Relaxed structures: In0.0625Ga0.9375Sb/In0.25Al0.4375Ga0.3125Sb on GaSb(001)

Each layer is strained to the substrate's lattice, and an alloy is one quasirandom cell.

A superlattice of the two layers (Al10Ga31In7Sb48), relaxed in r2SCAN:
96
Lattice="8.6394 0 0 0 8.6394 0 0 0 37.5632" pbc="T T T"
In 0 0.03 0.739
Ga 4.323 0.03 0.765
Ga 4.322 4.304 0.771
Ga 8.637 4.295 0.753
Sb 2.157 4.317 2.3
Sb 6.482 4.295 2.308
Sb 2.241 0.004 2.374
Sb 6.401 0.025 2.381
Ga 6.466 6.463 3.849
Ga 2.175 2.179 3.872
Ga 6.464 2.178 3.895
Ga 2.174 6.462 3.865
Sb 0.005 2.16 5.399
Sb 4.314 2.173 5.424
Sb 4.324 6.467 5.405
Sb 8.636 6.481 5.383
Ga 0.001 4.323 6.93
Ga 4.32 4.324 6.936
Ga 0.001 8.637 6.934
Ga 4.319 8.636 6.939
Sb 2.172 4.322 8.454
Sb 6.468 4.321 8.454
Sb 2.159 8.637 8.476
Sb 6.481 8.638 8.476
Ga 2.177 2.174 9.995
Ga 6.463 2.174 9.997
Ga 2.177 6.465 9.996
Ga 6.463 6.465 9.998
Sb 0 2.239 11.49
Sb 0.002 6.398 11.486
Sb 4.32 2.156 11.563
Sb 4.318 6.482 11.559
Ga 0.002 4.322 13.101
Ga 4.318 4.322 13.093
In 0.003 8.635 13.124
Ga 4.318 8.636 13.111
Sb 2.169 4.319 14.641
Sb 6.471 4.33 14.632
Sb 2.253 8.637 14.746
Sb 6.387 8.626 14.737
Ga 2.188 2.19 16.222
Ga 6.452 2.189 16.185
Ga 2.187 6.447 16.225
Ga 6.452 6.447 16.236
Sb 8.623 2.179 17.694
Sb 0.006 6.456 17.733
Sb 4.336 2.187 17.766
Sb 4.312 6.448 17.803
Al 8.63 0.015 19.233
Ga 4.325 0.014 19.287
Ga 4.326 4.3 19.344
Ga 8.633 4.299 19.279
Sb 2.141 0.078 20.782
Sb 2.143 4.233 20.83
Sb 6.496 8.638 20.813
Sb 6.497 4.317 20.86
Ga 2.132 2.136 22.431
Al 6.496 2.14 22.386
Al 6.501 6.495 22.389
In 2.131 6.492 22.456
Sb 4.33 2.077 23.916
Sb 8.615 2.152 24.002
Sb 4.431 6.565 24.012
Sb 8.518 6.477 24.1
Al 4.377 0.027 25.603
Al 8.588 0.02 25.607
In 4.376 4.293 25.606
Al 8.577 4.291 25.608
Sb 2.163 0.001 27.053
Sb 2.072 4.32 27.141
Sb 6.486 0.02 27.254
Sb 6.562 4.3 27.341
In 2.145 2.134 28.837
Ga 6.501 2.137 28.848
In 2.144 6.507 28.84
Al 6.499 6.501 28.85
Sb 4.42 2.146 30.446
Sb 8.544 2.14 30.494
Sb 4.401 6.496 30.477
Sb 8.559 6.497 30.523
Ga 4.372 0.017 32.021
Ga 4.367 4.305 31.962
Ga 8.592 4.303 32.014
Al 8.596 0.014 32.071
Sb 2.186 4.241 33.449
Sb 2.186 0.093 33.518
Sb 6.449 4.322 33.587
Sb 6.461 -0.001 33.658
Ga 2.196 2.195 35.118
In 2.19 6.461 35.128
Al 6.451 2.187 35.168
Al 6.444 6.455 35.177
Sb 0.024 2.257 36.635
Sb 4.303 2.174 36.748
Sb 8.566 6.387 36.733
Sb 4.386 6.48 36.841
